Relaxed structures: amorphous Ge19Ga13Se68

A learned potential made each cell by melting and quenching, and set its density. DFT then relaxed only the atoms.

A cell of the glass (Ga10Ge15Se54), relaxed in r2SCAN-D3:
79
Lattice="13.3526 0 0 0 13.3526 0 0 0 13.3526" pbc="T T T"
Se 4.969 12.789 0.002
Se 4.75 6.753 0.412
Se 7.901 1.602 0.805
Se 11.456 13.09 0.804
Se 3.627 3.119 0.864
Se 10.799 6.238 1.295
Se 11.965 8.261 1.378
Ge 12.427 1.747 1.577
Se 7.421 8.827 2.023
Se 7.484 4.8 2.216
Se 1.187 0.986 2.284
Ge 6.202 6.79 2.254
Se 1.109 4.961 2.502
Ga 12.098 5.094 2.934
Se 11.075 2.892 3.094
Se 4.841 12.479 3.501
Ge 1.528 2.947 3.629
Se 11.271 10.516 3.595
Se 1.672 11.018 3.552
Ge 12.481 8.454 3.716
Se 1.497 8.725 3.924
Se 8.619 5.313 4.215
Se 4.956 6.853 4.216
Se 3.794 2.914 4.339
Se 8.201 11.809 4.552
Se 7.578 2.22 4.659
Ge 6.513 0.1 4.883
Se 11.906 6.549 4.938
Se 11.875 12.291 5.121
Ga 6.84 6.268 5.525
Se 0.385 2.627 5.688
Se 8.182 8.441 5.729
Se 1.782 11.9 5.739
Ge 4.137 11.865 5.68
Ge 9.74 12.853 5.943
Ga 2.615 2.892 6.336
Se 4.41 9.566 6.409
Se 8.949 1.7 6.496
Se 5.468 13.268 7.026
Se 6.558 9.641 7.253
Ga 9.7 7.793 7.55
Se 11.83 8.947 7.582
Se 6.295 5.592 7.712
Se 0.74 5.867 7.766
Se 9.855 5.345 7.918
Se 9.369 11.936 8.277
Se 3.588 3.283 8.383
Ga 12.095 5.085 8.798
Ga 6.434 7.639 8.812
Se 0.026 12.231 8.803
Ge 11.445 10.914 9.007
Se 12.995 2.814 9.178
Ge 1.635 4.256 9.226
Se 8.634 8.445 9.637
Se 1.52 8.595 9.705
Se 3.61 11.78 9.708
Se 6.58 1.222 10.039
Ga 12.558 8.281 10.008
Ga 8.578 0.057 10.2
Ge 1.493 10.869 10.219
Ga 9.344 6.202 10.258
Se 5.036 8.163 10.603
Se 2.372 1.404 10.959
Se 10.136 1.807 11.027
Se 11.722 6.208 10.953
Ge 12.681 1.163 11.238
Se 11.412 10.04 11.166
Se 2.034 5.153 11.363
Se 7.665 5.172 11.53
Ge 3.217 12.729 11.889
Se 8.702 11.857 12
Ge 6.457 7.16 12.208
Ga 6.202 1.296 12.418
Se 5.186 3.473 12.539
Se 1.354 11.399 12.53
Ge 1.945 3.094 12.583
Ge 9.52 0.46 13.004
Se 12.866 3.152 12.974
Se 8.23 8.455 13.209

A cell of the glass (Ga10Ge15Se53), relaxed in r2SCAN-D3:
78
Lattice="13.2919 0 0 0 13.2919 0 0 0 13.2919" pbc="T T T"
Se 1.987 5.251 0.155
Se 7.953 11.566 0.342
Ga 7.301 3.341 0.507
Ge 10.769 3.664 0.681
Se 5.543 8.357 0.722
Se 2.842 1.377 0.821
Se 11.341 6.033 0.759
Ga 3.63 3.638 0.918
Ge 9.022 6.712 0.943
Ge 3.194 8.717 1.405
Se 3.242 11.364 1.392
Se 6.694 1.275 1.53
Se 9.889 12.313 1.461
Ga 7.055 9.845 1.696
Ge 0.823 1.795 1.917
Se 12.921 9.5 1.917
Se 7.423 5.275 2.068
Se 9.001 8.568 2.578
Ga 10.715 10.382 2.612
Se 10.397 2.659 2.735
Ga 1.135 11.252 2.704
Se 13.063 13.254 2.908
Se 4.485 4.19 3.064
Ge 5.699 2.186 3.439
Se 0.792 3.578 3.474
Ge 4.047 11.732 3.63
Ga 8.765 4.082 3.8
Se 6.247 10.667 3.998
Se 4.153 0.653 4.486
Se 5.719 8.447 4.691
Se 2.286 10.728 4.789
Se 9.487 6.064 4.898
Se 10.78 11.082 4.948
Se 7.328 2.658 5.093
Ge 0.168 2.761 5.668
Se 9.319 9.527 6.02
Se 0.457 0.403 6.14
Se 5.462 5.641 6.211
Se 11.241 2.905 6.48
Se 1.882 3.969 6.814
Ge 10.532 5.147 6.756
Se 5.342 9.277 6.959
Se 12.291 6.706 7.112
Ge 4.533 7.159 7.77
Se 7.229 12.512 7.83
Se 3.504 13.27 7.839
Ga 6.839 5.231 8.171
Ge 0.812 5.592 8.155
Se 2.207 7.533 8.233
Se 9.965 9.559 8.242
Se 13.109 0.379 8.413
Se 5.863 2.92 8.59
Se 9.153 4.965 8.681
Ge 5.203 12.405 9.198
Ga 7.493 1.316 9.283
Se 9.823 1.364 9.407
Ge 8.59 11.175 9.4
Ge 1.878 0.143 9.582
Se 5.638 6.597 9.757
Se 5.025 10.128 9.779
Se 12.946 4.877 10.199
Se 2.482 2.617 10.306
Se 9.862 12.704 10.738
Ga 4.873 2.558 10.797
Se 7.04 10.208 11.009
Se 5.995 0.383 11.146
Se 2.266 11.694 11.174
Ge 10.593 7.202 11.425
Se 0.686 8.181 11.693
Ge 1.027 3.866 11.843
Se 8.181 6.949 12.109
Se 2.861 8.877 12.22
Se 10.48 9.513 12.207
Se 9.17 3.192 12.337
Se 0.317 12.17 12.434
Se 5.369 4.152 12.503
Ga 12.762 9.923 12.702
Se 12.704 2.352 13.113

A cell of the glass (Ga10Ge15Se53), relaxed in r2SCAN-D3:
78
Lattice="13.2919 0 0 0 13.2919 0 0 0 13.2919" pbc="T T T"
Ge 9.95 0.483 0.03
Se 4.527 1.219 0.446
Se 12.738 11.578 0.355
Se 0.788 2.062 0.555
Se 6.077 7.133 0.663
Se 7.763 13.103 0.719
Ge 8.388 7.587 0.928
Se 3.454 12.529 1.172
Ge 8.241 10.979 1.535
Ge 13.023 0.247 1.654
Se 3.235 7.968 1.663
Se 3.401 4.311 1.776
Se 10.834 0.962 2.188
Se 7.12 3.554 2.156
Se 1.032 8.409 2.278
Ge 5.053 2.51 2.368
Ge 1.195 3.392 2.461
Se 12.953 5.127 2.833
Se 6.49 10.178 2.815
Se 9.336 7.239 3.031
Ga 3.73 6.199 3.274
Se 1.078 12.469 3.312
Se 9.748 11.018 3.727
Se 5.985 6.646 3.975
Ga 8.251 9.109 4.11
Se 5.078 1.658 4.519
Ga 6.968 3.192 4.536
Se 1.482 2.523 4.588
Ge 1.554 8.621 4.572
Se 3.256 10.216 4.904
Ga 0.565 4.737 5.026
Ge 11.665 10.686 5.206
Se 12.972 12.644 5.195
Se 2.459 6.463 5.3
Se 9.132 2.822 5.478
Se 12.785 8.641 5.735
Se 6.483 5.288 5.764
Se 7.588 12.816 5.905
Se 7.606 8.876 6.38
Ge 8.393 10.954 7.116
Ge 8.548 1.294 7.172
Se 12.971 4.901 7.161
Ge 2.539 10.942 7.162
Se 10.752 10.934 7.399
Se 4.189 12.983 7.575
Se 0.825 1.233 7.672
Ga 1.448 3.525 7.993
Se 3.831 4.006 7.952
Se 10.478 0.969 8.54
Se 4.332 9.563 8.523
Se 7.176 2.291 8.868
Ga 2.387 0.373 9.162
Se 1.13 7.737 9.249
Ge 5.409 11.623 9.165
Se 10.362 4.691 9.386
Se 7.733 11.258 9.358
Ge 9.331 2.572 9.861
Se 7.107 6.931 10.128
Ga 2.565 9.408 10.233
Ga 4.244 3.967 10.298
Se 10.878 8.213 10.289
Se 0.765 3.58 10.408
Se 1.591 11.773 10.542
Ge 9.323 6.431 10.62
Ge 1.419 6.045 10.871
Se 2.614 2.156 11.006
Se 5.274 12.823 11.168
Se 6.129 3.421 11.706
Se 3.56 5.819 11.674
Se 11.368 12.432 11.946
Ga 6.736 5.667 12.148
Se 9.805 2.563 12.203
Se 3.78 9.34 12.241
Ga 3.444 11.678 12.202
Se 12.055 8.184 12.321
Se 12.986 6.069 12.507
Se 9.247 5.713 12.95
Se 9.021 9.61 13.117

A cell of the glass (Ga10Ge15Se53), relaxed in r2SCAN-D3:
78
Lattice="13.2919 0 0 0 13.2919 0 0 0 13.2919" pbc="T T T"
Se 2.297 0.016 0.012
Ga 3.836 11.486 0.312
Ga 7.458 0.898 0.393
Se 6.736 7.413 0.452
Se 9.931 4.961 0.794
Se 9.783 10.052 0.79
Se 6.152 12.166 0.924
Se 11.514 1.494 0.986
Se 3.411 6.481 1.548
Se 0.486 4.733 1.552
Ge 11.655 3.711 1.842
Se 11.07 8.495 2.033
Ge 1.546 12.701 2.14
Se 12.784 11.528 2.247
Se 9.654 6.667 2.395
Ge 5.568 6.783 2.438
Se 8.215 1.806 2.475
Ge 6.141 2.922 2.502
Se 3.231 11.157 2.781
Ge 12.156 0.381 2.994
Ga 5.162 12.749 3.047
Se 4.317 1.725 3.272
Se 1.005 1.158 3.665
Se 6.453 4.954 3.712
Se 4.952 8.657 3.842
Ge 0.281 5.106 3.875
Se 11.653 3.748 4.213
Se 10.455 0.311 4.609
Se 12.899 7.251 4.672
Se 8.646 8.734 4.678
Se 2.414 4.58 4.824
Se 1.8 8.108 4.833
Se 6.463 12.247 4.925
Ge 6.615 9.896 5.082
Se 2.616 6.453 6.245
Se 12.445 10.935 6.568
Ge 11.621 13.144 6.634
Se 3.012 11.321 6.833
Ga 8.067 8.084 6.889
Se 0.024 1.502 7.078
Se 10.069 3.722 7.099
Se 6.521 9.755 7.447
Se 6.935 5.998 7.704
Se 3.689 1.686 7.842
Se 9.551 13.082 7.772
Se 10.256 7.519 7.873
Ge 1.021 10.826 8.06
Se 13.152 5.041 8.479
Ge 9.141 5.419 8.451
Ge 9.374 1.982 8.598
Se 7.042 2.227 8.653
Se 1.013 8.543 8.7
Ge 3.388 12.766 8.673
Ge 12.78 2.719 9.04
Se 3.74 5.159 9.417
Ga 3.578 2.757 9.916
Se 1.336 12.349 9.851
Ga 9.747 8.753 9.973
Se 5.176 12.109 10.062
Ga 7.016 6.642 10.195
Se 10.675 10.941 10.237
Ge 1.377 5.088 10.272
Ga 6.592 0.698 10.405
Se 10.958 2.106 10.413
Se 7.476 8.881 10.619
Se 8.801 5.085 10.714
Se 1.236 2.722 10.88
Ga 0.23 8.416 10.944
Se 5.006 5.887 11.402
Se 11.212 7.576 11.519
Se 8.523 0.232 11.716
Se 4.792 1.833 11.863
Se 1.332 6.527 12.022
Se 3.653 9.705 12.053
Ge 11.288 9.895 12.269
Se 0.302 10.108 12.618
Ga 4.419 7.787 13.115
Se 6.326 3.099 13.244

A cell of the glass (Ga10Ge15Se54), relaxed in r2SCAN-D3:
79
Lattice="13.3526 0 0 0 13.3526 0 0 0 13.3526" pbc="T T T"
Se 8.033 6.882 0.038
Se 5.713 3.254 0.444
Se 0.834 12.177 0.602
Se 10.534 3.265 0.763
Se 8.251 10.865 0.87
Ga 1.528 6.204 1.02
Se 10.428 11.674 1.031
Se 5.053 12.634 1.013
Se 3.927 6.34 1.146
Ge 8.436 8.55 1.679
Se 0.476 4.209 1.868
Ge 2.818 12.513 1.853
Se 0.888 8.03 2.4
Se 10.537 8.321 2.712
Ge 9.77 2.623 2.918
Se 7.757 1.436 3.012
Se 2.203 1.07 3.112
Se 6.658 8.184 3.169
Ge 10.625 10.65 3.19
Se 3.147 10.951 3.633
Se 11.702 1.408 3.659
Se 1.369 4.426 4.026
Se 12.853 10.933 3.986
Se 5.017 3.955 4.125
Se 9.2 4.645 4.124
Ge 1.34 6.779 4.319
Se 8.743 11.455 4.347
Ga 7.254 3.184 4.574
Ga 7.731 9.346 4.947
Ge 2.934 12.988 4.857
Se 3.422 7.433 5.372
Se 5.057 0.443 5.473
Se 10.842 0.397 5.603
Ge 4.858 5.652 5.61
Se 13.131 7.585 5.898
Ge 12.635 12.156 5.99
Se 5.74 9.787 6.429
Se 9.067 8.372 6.712
Se 1.429 12.894 6.723
Se 7.903 2.409 6.785
Ge 9.491 4.539 6.827
Ga 5.732 12.19 7.097
Se 11.536 3.244 7.16
Se 6.159 6.007 7.438
Se 11.711 10.725 7.684
Se 8.058 12.211 7.707
Ge 7.674 9.849 7.902
Se 1.395 4.741 8.079
Ge 0.559 7.039 8.065
Ga 6.702 3.76 8.354
Se 4.455 2.749 8.509
Se 4.12 12.037 8.832
Se 2.17 8.53 8.85
Ga 12.246 4.49 9.048
Se 11.835 6.85 9.147
Se 10.342 0.901 9.162
Ga 3.176 4.436 9.686
Ga 4.656 0.692 9.873
Ge 12.314 11.419 9.891
Se 8.242 4.459 10.011
Se 7.092 9.234 10.115
Se 1.05 12.454 10.155
Ga 9.77 2.723 10.718
Se 4.601 6.115 10.749
Se 10.517 12.665 10.874
Ga 2.595 7.693 11.042
Se 9.251 9.37 11.041
Se 6.703 0.534 11.138
Se 12.057 3.399 11.105
Se 12.64 9.646 11.465
Se 3.079 1.199 11.767
Se 2.143 3.744 11.89
Se 9.787 7.233 11.869
Se 0.937 6.132 11.991
Ge 1.25 10.905 11.984
Se 3.164 9.586 12.377
Ge 5.208 1.113 12.849
Ge 4.219 4.788 12.828
Se 9.174 1.773 12.881

A cell of the glass (Ga10Ge15Se53), relaxed in r2SCAN-D3:
78
Lattice="13.2919 0 0 0 13.2919 0 0 0 13.2919" pbc="T T T"
Se 2.017 6.515 0.209
Ga 12.183 3.806 0.786
Ga 2.639 8.782 0.762
Se 11.018 9.695 1.264
Ga 2.444 3.1 1.548
Se 4.53 4.176 1.46
Se 11.786 6.026 1.61
Ge 9.111 11.036 1.71
Se 5.841 0.389 1.869
Se 2.299 0.719 1.905
Ge 0.722 6.291 2.142
Se 9.766 13.185 2.409
Se 7.303 10.031 2.831
Ge 5.516 2.563 2.859
Se 12.454 2.801 3.131
Se 3.251 8.718 3.056
Ge 7.708 0.674 3.295
Se 7.813 3.058 3.271
Se 1.157 4.083 3.446
Se 0.093 11.645 3.504
Ga 0.503 0.717 3.573
Se 1.145 7.969 3.748
Se 10.683 9.129 4.667
Se 4.166 2.424 4.776
Se 7.596 6.882 4.794
Ge 8.277 9.154 4.788
Se 3.792 11.52 5.191
Ge 1.519 11.942 5.39
Se 7.269 13.199 5.45
Ga 4.892 0.36 5.748
Se 1.102 0.899 5.917
Se 10.862 12.596 6.187
Se 11.93 6.278 6.251
Ge 11.437 10.388 6.537
Se 0.511 9.874 6.648
Se 7.152 10.227 6.567
Se 12.593 4.087 6.809
Se 8.202 6.533 7.032
Se 4.421 7.643 7.14
Se 9.067 2.296 7.296
Ge 6.63 8.227 7.72
Se 2.186 4.915 8.049
Se 5.9 4.16 8.112
Se 4.89 0.225 8.162
Ga 10.262 0.429 8.177
Ge 10.816 3.526 8.291
Se 10.285 9.212 8.327
Ga 11.712 6.977 8.543
Ge 4.275 5.817 8.617
Ge 4.647 2.354 9.039
Ga 0.745 9.728 9.146
Se 2.365 3.011 9.408
Se 11.915 1.691 9.533
Se 3.055 10.12 9.513
Se 10.233 5.368 9.597
Se 8.986 12.214 9.646
Se 6.812 9.266 9.861
Se 12.871 11.708 9.866
Se 13.281 7.706 10.12
Ge 10.882 10.604 10.255
Se 7.655 2.579 10.753
Se 4.139 6.334 10.964
Se 5.454 2.159 11.327
Se 2.667 0.074 11.457
Se 8.614 0.572 11.51
Ge 5.663 8.037 11.493
Ge 2.702 11.005 11.646
Ga 10.964 1.517 11.846
Se 9.261 7.297 11.954
Ge 9.981 9.552 12.403
Se 8.139 10.974 12.825
Se 0.966 3.276 12.885
Se 4.603 9.806 12.87
Se 10.19 3.41 12.96
Ga 1.016 0.755 13.083
Se 7.267 7.191 13.113
Se 12.108 13.181 13.105
Se 1.054 10.352 13.171
